Relaxed crystal structures

Ba2HoTaO6 (Fm-3m), relaxed in HSE06:
{"group": "Fm-3m", "cell": {"a": 8.428}, "sites": [["Ba", "8c", 0.25, 0.25, 0.25], ["Ho", "4a", 0, 0, 0], ["Ta", "4b", 0.5, 0.5, 0.5], ["O", "24e", 0.2639, 0, 0]]}

HoVO4 (I41/a), relaxed in HSE06:
{"group": "I4_1/a", "origin": 2, "cell": {"a": 4.997, "c": 11.144}, "sites": [["Ho", "4b", 0, 0.25, 0.625], ["V", "4a", 0, 0.25, 0.125], ["O", "16f", 0.1443, -0.0037, 0.2049]]}

HoAsO4 (I41/amd), relaxed in HSE06:
{"group": "I4_1/amd", "origin": 2, "cell": {"a": 7.039, "c": 6.26}, "sites": [["Ho", "4a", 0, 0.75, 0.125], ["As", "4b", 0, 0.25, 0.375], ["O", "16h", 0, 0.0689, 0.1999]]}

HoPaO4 (I41/amd), relaxed in HSE06:
{"group": "I4_1/amd", "origin": 2, "cell": {"a": 5.331, "c": 10.644}, "sites": [["Ho", "4a", 0, 0.75, 0.125], ["Pa", "4b", 0, 0.25, 0.375], ["O", "16f", 0.2599, 0, 0]]}

Ho3Th2Pa3O16 (Im-3m), relaxed in HSE06:
{"group": "Im-3m", "cell": {"a": 10.807}, "sites": [["Ho", "12d", 0.25, 0, 0.5], ["Th", "8c", 0.25, 0.25, 0.25], ["Pa", "12e", 0.2585, 0, 0], ["O", "16f", 0.1216, 0.1216, 0.1216], ["O", "48k", 0.1209, 0.1209, 0.3712]]}

Ce2Ho3Pa3O16 (Im-3m), relaxed in HSE06:
{"group": "Im-3m", "cell": {"a": 10.705}, "sites": [["Ho", "12d", 0.25, 0, 0.5], ["Ce", "8c", 0.25, 0.25, 0.25], ["Pa", "12e", 0.2578, 0, 0], ["O", "16f", 0.1224, 0.1224, 0.1224], ["O", "48k", 0.1226, 0.1226, 0.3698]]}

Ho2Ti2O7 (Fd-3m), relaxed in HSE06:
{"group": "Fd-3m", "origin": 2, "cell": {"a": 10.037}, "sites": [["Ho", "16d", 0.5, 0.5, 0.5], ["Ti", "16c", 0, 0, 0], ["O", "48f", 0.3301, 0.125, 0.125], ["O", "8b", 0.375, 0.375, 0.375]]}

Ho3Pa3Hf2O16 (Im-3m), relaxed in HSE06:
{"group": "Im-3m", "cell": {"a": 10.535}, "sites": [["Ho", "12d", 0.25, 0, 0.5], ["Hf", "8c", 0.25, 0.25, 0.25], ["Pa", "12e", 0.2577, 0, 0], ["O", "16f", 0.1247, 0.1247, 0.1247], ["O", "48k", 0.1264, 0.1264, 0.3667]]}

Ce2Ho3Pa3O16 (P-4m2), relaxed in HSE06:
{"group": "P-4m2", "cell": {"a": 5.347, "c": 10.682}, "sites": [["Ce", "1a", 0, 0, 0], ["Ce", "1b", 0.5, 0.5, 0], ["Pa", "1c", 0.5, 0.5, 0.5], ["Ho", "1d", 0, 0, 0.5], ["Ho", "2g", 0, 0.5, 0.2514], ["Pa", "2g", 0, 0.5, 0.7489], ["O", "8l", 0.2551, 0.2446, 0.1271], ["O", "8l", 0.2599, 0.2499, 0.3756]]}
